Relaxed point defects in ScInSe2 (R-3m)

Each is one defect in a periodic cell, named by the atoms that it adds and removes. Nearby atoms may have rearranged, and its site needn't be the most stable one. Unless it was free, the lattice is the bulk crystal's, which may come from another functional.

One interstitial H atom (HIn12Sc12Se24, charge +1), loosely relaxed in r2SCAN:
49
Lattice="-7.8469 2.2652 -7.6513 -1.9617 -7.9282 -7.6513 -9.8086 1.1326 7.6513" pbc="T T T"
Sc -9.817 -5.656 -15.275
In -9.81 -3.379 -11.499
Se -5.917 -5.664 -9.169
Se -9.844 -5.636 -9.243
Se -11.802 -2.248 -9.214
Se -7.854 -2.211 -9.224
Sc -11.788 -4.512 -7.685
Sc -7.895 -4.446 -7.736
Sc -9.818 -1.13 -7.671
Sc -15.708 -4.52 -7.634
Sc -3.99 -4.518 -7.645
Sc -5.906 -1.143 -7.641
Se -7.933 -6.762 -6.253
Se -9.834 -3.384 -6.158
Se -11.782 0.007 -6.16
Se -3.947 -6.791 -6.134
Se -17.676 -3.384 -6.12
Se -13.751 -3.373 -6.149
Se -5.927 -3.401 -6.136
Se -7.874 0 -6.12
H -8.717 -6.32 -4.977
In -13.758 -5.651 -3.988
In -11.792 -2.255 -3.989
In -7.864 -2.262 -3.936
In -15.715 -2.269 -3.781
In -3.948 -2.241 -3.805
In -9.835 1.136 -3.841
In -5.898 1.138 -3.826
In -5.853 -5.659 -3.721
In -13.732 1.079 -3.662
In -9.92 -5.616 -3.308
Se -9.865 -1.149 -1.576
Se -1.934 -1.128 -1.563
Se -11.783 -4.515 -1.523
Se -7.868 -4.514 -1.536
Se -13.763 -1.127 -1.534
Se -5.889 -1.084 -1.521
Se -15.699 2.268 -1.518
Se -11.798 2.279 -1.539
Sc -3.816 -0.056 -0.075
Sc -7.959 -0.014 -0.096
Sc -9.825 -3.37 0.019
Sc -5.894 -3.355 -0.017
Sc -11.79 0.004 -0.015
Se -11.812 -2.256 1.518
Se -7.869 -2.237 1.499
Se -13.752 1.137 1.523
Se -9.839 1.147 1.483
In -9.806 -1.1 3.618

One interstitial H atom (HIn12Sc12Se24, charge -1), relaxed in r2SCAN:
49
Lattice="-7.8469 2.2652 -7.6513 -1.9617 -7.9282 -7.6513 -9.8086 1.1326 7.6513" pbc="T T T"
Sc -9.808 -5.666 -15.235
In -9.781 -3.322 -11.418
Se -9.785 -5.651 -9.233
Se -11.729 -2.243 -9.173
Se -5.891 -5.68 -9.144
Se -7.864 -2.268 -9.141
Sc -15.702 -4.514 -7.701
Sc -11.772 -4.507 -7.707
Sc -7.851 -4.536 -7.649
Sc -9.809 -1.132 -7.57
Se -13.735 -3.38 -6.215
Se -5.885 -3.405 -6.178
Se -7.883 -6.793 -6.1
Se -3.92 -6.765 -6.063
Se -17.628 -3.383 -6.117
Se -9.823 -3.431 -6.098
Se -11.815 -0.025 -6.054
Se -7.815 -0.018 -6.061
In -13.758 -5.818 -3.978
In -3.751 -2.168 -3.972
In -5.839 -5.574 -3.859
In -7.746 -2.274 -3.856
In -9.867 -5.699 -3.794
In -11.84 -2.382 -3.848
In -15.699 -2.268 -3.843
In -13.861 1.132 -3.845
In -9.828 1.119 -3.824
In -5.808 1.129 -3.777
Se -7.847 -4.534 -1.588
Se -13.739 -1.139 -1.572
Se -9.791 -1.147 -1.604
Se -11.77 2.284 -1.602
Se -11.767 -4.565 -1.505
Se -5.844 -1.107 -1.528
Se -15.718 2.278 -1.502
Se -1.96 -1.136 -1.344
Sc -9.8 -3.416 -0.051
Sc -11.76 0.005 -0.08
Sc -7.827 -0.015 -0.057
Sc -13.743 -3.417 -0.034
Sc -5.876 -3.388 -0.048
Sc -15.712 -0.009 -0.032
Sc -3.921 -0.001 0.077
Se -11.762 -2.265 1.44
Se -7.839 -2.278 1.441
Se -13.729 1.138 1.438
Se -9.797 1.137 1.424
H -11.752 0.034 3.482
In -9.971 -1.046 3.685

One interstitial H atom (HIn12Sc12Se24, atomic moments summing to 0.5 μB), loosely relaxed in r2SCAN:
49
Lattice="-7.8469 2.2652 -7.6513 -1.9617 -7.9282 -7.6513 -9.8086 1.1326 7.6513" pbc="T T T"
In -9.852 -3.371 -11.511
Se -9.863 -5.628 -9.287
Se -5.879 -5.627 -9.238
Se -11.816 -2.246 -9.221
Se -7.853 -2.201 -9.237
Sc -7.878 -4.465 -7.778
Sc -11.786 -4.509 -7.695
Sc -9.833 -1.112 -7.688
Sc -2.003 -7.898 -7.602
Sc -15.735 -4.506 -7.617
Sc -3.977 -4.517 -7.626
Sc -5.915 -1.116 -7.63
Se -7.893 -6.772 -6.365
Se -13.753 -3.378 -6.152
Se -9.83 -3.39 -6.208
Se -11.805 0.011 -6.187
Se -3.993 -6.794 -6.121
Se -17.69 -3.37 -6.085
Se -5.956 -3.389 -6.145
Se -7.903 0.002 -6.105
H -8.296 -6.701 -4.715
In -13.667 -5.638 -3.911
In -11.779 -2.301 -3.931
In -7.907 -2.287 -3.926
In -9.891 1.129 -3.878
In -3.96 -2.254 -3.817
In -15.668 -2.211 -3.825
In -5.893 1.152 -3.825
In -5.974 -5.66 -3.665
In -9.82 -5.648 -3.571
In -13.767 1.178 -3.629
Se -9.881 -1.144 -1.566
Se -5.917 -1.138 -1.604
Se -1.946 -1.115 -1.566
Se -11.807 -4.514 -1.459
Se -7.906 -4.514 -1.513
Se -13.768 -1.106 -1.498
Se -15.726 2.302 -1.485
Se -11.822 2.289 -1.525
Sc -7.92 -0.002 -0.129
Sc -3.904 -0.014 -0.098
Sc -9.858 -3.368 0.035
Sc -5.913 -3.366 -0.026
Sc -11.796 0.012 0.003
Se -7.872 -2.215 1.479
Se -13.752 1.152 1.541
Se -9.81 1.152 1.462
Se -11.806 -2.228 1.554
In -9.781 -1.072 3.68

Si in place of one Sc atom (In12Sc11Se24Si, charge -1), relaxed in HSE06:
48
Lattice="-7.8469 2.2652 -7.6513 -1.9617 -7.9282 -7.6513 -9.8086 1.1326 7.6513" pbc="T T T"
In -9.804 -3.418 -11.559
Se -9.81 -5.661 -9.165
Se -5.889 -5.668 -9.151
Se -11.771 -2.279 -9.171
Se -7.849 -2.271 -9.154
Sc -15.703 -4.53 -7.661
Sc -11.771 -4.552 -7.646
Sc -3.927 -4.55 -7.638
Sc -7.86 -4.54 -7.64
Sc -9.823 -1.148 -7.642
Sc -5.902 -1.124 -7.644
Si -7.89 2.244 -7.626
Se -17.685 -3.412 -6.171
Se -7.874 -6.806 -6.12
Se -3.932 -6.824 -6.141
Se -13.745 -3.408 -6.146
Se -9.826 -3.414 -6.119
Se -5.898 -3.4 -6.118
Se -11.795 -0.018 -6.124
Se -7.873 0.006 -6.146
In -15.719 -2.279 -4.074
In -5.885 -5.697 -3.884
In -7.883 -2.228 -3.906
In -9.831 1.127 -3.91
In -5.906 1.151 -3.919
In -13.734 -5.671 -3.66
In -9.835 -5.684 -3.746
In -11.782 -2.31 -3.688
In -3.91 -2.252 -3.737
In -13.77 1.126 -3.697
Se -11.776 -4.535 -1.497
Se -7.852 -4.528 -1.542
Se -13.746 -1.143 -1.497
Se -9.825 -1.126 -1.516
Se -5.895 -1.128 -1.523
Se -1.951 -1.126 -1.467
Se -15.701 2.267 -1.504
Se -11.769 2.257 -1.517
Sc -9.818 -3.401 -0.004
Sc -5.893 -3.398 -0.01
Sc -11.791 -0.007 0.019
Sc -7.865 0.013 -0.001
Sc -3.946 -0.009 0.014
Se -11.783 -2.279 1.527
Se -7.868 -2.264 1.506
Se -13.755 1.136 1.525
Se -9.83 1.119 1.516
In -9.826 -1.131 3.992

Si in place of one Sc atom (In12Sc11Se24Si, atomic moments summing to 0.8 μB), relaxed in HSE06:
48
Lattice="-7.8469 2.2652 -7.6513 -1.9617 -7.9282 -7.6513 -9.8086 1.1326 7.6513" pbc="T T T"
In -9.804 -3.418 -11.558
Se -9.811 -5.663 -9.167
Se -5.89 -5.676 -9.156
Se -11.777 -2.282 -9.171
Se -7.854 -2.268 -9.155
Sc -15.702 -4.53 -7.662
Sc -11.771 -4.554 -7.646
Sc -7.86 -4.541 -7.643
Sc -3.927 -4.549 -7.641
Sc -9.825 -1.148 -7.641
Sc -5.902 -1.124 -7.642
Si -7.891 2.244 -7.626
Se -17.678 -3.406 -6.173
Se -7.871 -6.802 -6.111
Se -3.93 -6.819 -6.138
Se -13.741 -3.407 -6.147
Se -9.824 -3.411 -6.114
Se -5.9 -3.403 -6.119
Se -11.798 -0.016 -6.113
Se -7.871 0.002 -6.146
In -15.717 -2.277 -4.071
In -5.876 -5.695 -3.888
In -7.877 -2.226 -3.908
In -9.821 1.129 -3.91
In -5.91 1.151 -3.92
In -13.731 -5.671 -3.659
In -9.841 -5.684 -3.747
In -11.787 -2.315 -3.686
In -3.915 -2.257 -3.738
In -13.78 1.128 -3.694
Se -7.849 -4.529 -1.55
Se -11.776 -4.534 -1.497
Se -13.742 -1.139 -1.498
Se -9.826 -1.128 -1.522
Se -5.9 -1.129 -1.521
Se -1.958 -1.133 -1.466
Se -15.705 2.265 -1.507
Se -11.771 2.252 -1.527
Sc -9.816 -3.401 -0.005
Sc -5.893 -3.398 -0.01
Sc -11.79 -0.005 0.023
Sc -7.865 0.015 0.001
Sc -3.947 -0.009 0.014
Se -11.78 -2.281 1.527
Se -7.862 -2.261 1.507
Se -13.755 1.142 1.529
Se -9.829 1.122 1.52
In -9.827 -1.132 3.99

Mg in place of one Sc atom (In12MgSc11Se24, charge -1), relaxed in r2SCAN:
48
Lattice="-7.8469 2.2652 -7.6513 -1.9617 -7.9282 -7.6513 -9.8086 1.1326 7.6513" pbc="T T T"
In -9.822 -3.408 -11.588
Se -9.81 -5.667 -9.192
Se -5.88 -5.657 -9.201
Se -11.779 -2.281 -9.181
Se -7.838 -2.266 -9.198
Sc -7.86 -4.543 -7.674
Sc -3.921 -4.544 -7.654
Sc -13.736 -1.137 -7.651
Sc -9.812 -1.143 -7.673
Sc -5.893 -1.133 -7.651
Mg -7.849 2.262 -7.652
Sc -15.688 -4.532 -7.631
Sc -11.767 -4.547 -7.649
Se -11.766 0 -6.158
Se -7.861 -6.8 -6.14
Se -3.95 -6.794 -6.119
Se -17.647 -3.394 -6.101
Se -13.717 -3.401 -6.116
Se -9.816 -3.409 -6.138
Se -5.902 -3.41 -6.142
Se -7.86 -0.02 -6.126
In -5.898 -5.663 -3.921
In -15.709 -2.269 -3.929
In -7.847 -2.271 -3.937
In -9.816 1.124 -3.927
In -5.898 1.126 -3.92
In -13.72 -5.659 -3.74
In -9.799 -5.659 -3.734
In -11.769 -2.266 -3.717
In -3.909 -2.266 -3.721
In -13.717 1.124 -3.729
Se -1.974 -1.144 -1.555
Se -11.759 -4.515 -1.528
Se -7.854 -4.539 -1.502
Se -13.715 -1.127 -1.507
Se -9.805 -1.128 -1.518
Se -5.899 -1.135 -1.533
Se -15.666 2.257 -1.531
Se -11.761 2.261 -1.514
Sc -9.799 -3.392 0.018
Sc -11.754 0.004 0.023
Sc -7.855 0.007 -0.003
Sc -3.929 -0.004 -0.021
Se -11.784 -2.273 1.541
Se -7.84 -2.254 1.533
Se -13.742 1.12 1.542
Se -9.809 1.129 1.544
In -9.796 -1.127 3.935

As in place of one Se atom (AsIn12Sc12Se23, charge +1), relaxed in r2SCAN:
48
Lattice="-7.8469 2.2652 -7.6513 -1.9617 -7.9282 -7.6513 -9.8086 1.1326 7.6513" pbc="T T T"
In -9.958 -3.496 -11.208
As -10.473 -5.809 -9.402
Se -5.945 -5.592 -9.16
Se -7.839 -2.281 -9.184
Se -11.796 -2.209 -9.14
Sc -9.798 -1.085 -7.706
Sc -3.906 -4.54 -7.638
Sc -15.821 -4.42 -7.542
Sc -7.717 -4.387 -7.537
Sc -11.741 -4.372 -7.434
Se -7.92 -6.721 -6.201
Se -11.823 0.034 -6.223
Se -7.77 0 -6.237
Se -3.952 -6.846 -6.096
Se -17.717 -3.426 -6.055
Se -13.795 -3.37 -6.093
Se -9.742 -3.312 -6.11
Se -5.832 -3.335 -6.099
In -9.722 0.672 -4.101
In -5.96 1.102 -3.964
In -13.647 1.192 -4.028
In -5.845 -5.729 -3.871
In -13.779 -5.627 -3.818
In -9.792 -5.634 -3.801
In -15.723 -2.246 -3.754
In -7.835 -2.278 -3.673
In -3.899 -2.253 -3.749
In -11.744 -2.199 -3.719
Se -11.045 2.131 -1.69
Se -13.654 -1.105 -1.555
Se -1.97 -1.091 -1.564
Se -15.612 2.318 -1.566
Se -7.855 -4.553 -1.48
Se -11.776 -4.523 -1.522
Se -5.951 -1.079 -1.528
Se -9.804 -1.28 -1.416
Sc -15.609 0.048 -0.082
Sc -5.938 -3.361 -0.007
Sc -11.688 -0.055 0.044
Sc -7.932 -0.011 0.04
Sc -3.967 0.047 -0.038
Sc -9.836 -3.426 0.088
Se -13.685 1.178 1.45
Se -11.796 -2.273 1.56
Se -7.84 -2.24 1.611
Se -9.831 1.153 1.652
In -9.839 -1.153 3.795
Sc -9.836 1.139 7.62
